Relaxed surfaces of ZrSbCo (F-43m)

Miller indices refer to the conventional cell with roughly a = 6.0 Å. A slab's termination, or an adsorbate's site, needn't be the most stable one. Unless it was free, the lattice is the bulk crystal's, which may come from another functional.

A (100) slab (6 Co, 6 Sb and 6 Zr atoms), relaxed in RPBE:
18
Lattice="6.1391 0 0 0 6.1391 0 0 0 24.2086" pbc="T T F"
Co 1.535 4.604 7.823
Sb 3.144 0.073 8.946
Sb 6.064 2.996 8.946
Zr 3.02 3.118 9.099
Zr 0.05 6.091 9.099
Co 1.535 1.535 10.594
Co 4.604 4.604 10.601
Zr 3.056 0 12.104
Sb 6.128 0 12.104
Zr 0.014 3.07 12.104
Sb 3.081 3.07 12.104
Co 4.604 1.535 13.608
Co 1.535 4.604 13.615
Zr 0.05 0.048 15.109
Zr 3.02 3.021 15.109
Sb 6.064 3.143 15.262
Sb 3.144 6.066 15.262
Co 1.535 1.535 16.385

A (100) slab with H added as an adsorbate (6 Co, 1 H, 6 Sb and 6 Zr atoms), relaxed in RPBE with the first 11 atoms held:
19
Lattice="6.1391 0 0 0 6.1391 0 0 0 24.2086" pbc="T T F"
Co 1.535 4.604 6.573
Sb 3.144 0.073 7.696
Sb 6.064 2.996 7.696
Zr 3.02 3.118 7.849
Zr 0.05 6.091 7.849
Co 1.535 1.535 9.344
Co 4.604 4.604 9.351
Zr 3.056 0 10.854
Sb 6.128 0 10.854
Zr 0.014 3.07 10.854
Sb 3.081 3.07 10.854
Co 4.582 1.549 12.358
Co 1.55 4.581 12.363
Zr 3.073 3.075 13.868
Zr 6.102 6.099 13.937
Sb 6.123 3.071 13.963
Sb 3.074 6.125 13.963
Co 1.423 1.423 15.181
H 0.37 0.372 15.927

A (100) slab with H added as an adsorbate (6 Co, 1 H, 6 Sb and 6 Zr atoms), relaxed in RPBE with the first 11 atoms held:
19
Lattice="6.1391 0 0 0 6.1391 0 0 0 24.2086" pbc="T T F"
Co 1.535 4.604 6.573
Sb 3.144 0.073 7.696
Sb 6.064 2.996 7.696
Zr 3.02 3.118 7.849
Zr 0.05 6.091 7.849
Co 1.535 1.535 9.344
Co 4.604 4.604 9.351
Zr 3.056 0 10.854
Sb 6.128 0 10.854
Zr 0.014 3.07 10.854
Sb 3.081 3.07 10.854
Co 4.604 1.535 12.356
Co 1.535 4.604 12.361
Zr 0.063 0.061 13.911
Zr 3.007 3.009 13.911
Sb 6.08 3.127 13.958
Sb 3.129 6.082 13.958
Co 1.535 1.535 15.201
H 1.535 1.535 16.746
